Relaxed surfaces of Cu2In6Br5O5 (Cmcm)

Miller indices refer to the conventional cell with roughly a = 4.0 Å, b = 108.2 Å, c = 3.6 Å. A slab's termination, or an adsorbate's site, needn't be the most stable one. Unless it was free, the lattice is the bulk crystal's, which may come from another functional.

A (010) slab (10 Br, 4 Cu, 12 In and 10 O atoms), relaxed in r2SCAN with the first 26 atoms held:
36
Lattice="3.6349 0 0 0 4.0278 0 0 0 65.0287" pbc="T T F"
Br 2.726 2.014 13.098
Br 0.909 0 16.183
In 2.726 0 18.141
O 2.726 2.014 18.824
O 0.909 0 19.47
In 0.909 2.014 20.151
Br 2.726 2.014 22.112
Br 0.909 0 25.195
In 2.726 0 27.151
O 2.726 2.014 27.842
O 0.909 0 28.488
In 0.909 2.014 29.16
Br 2.726 2.014 31.145
In 0.909 0 34.298
Cu 2.726 0 36.213
Cu 0.909 2.014 36.22
Cu 0.909 0 37.829
Cu 2.726 2.014 37.822
In 2.726 0 39.744
Br 0.909 2.014 42.897
In 2.726 2.014 44.881
O 2.726 0 45.554
O 0.909 2.014 46.2
In 0.909 0 46.891
Br 2.726 0 48.847
Br 0.909 2.014 51.93
Br 0.909 0 7.171
In 2.726 0 9.128
O 2.726 2.014 9.811
O 0.909 0 10.457
In 0.909 2.014 11.139
In 2.726 2.014 53.891
O 2.726 0 54.571
O 0.909 2.014 55.218
In 0.909 0 55.901
Br 2.726 0 57.858
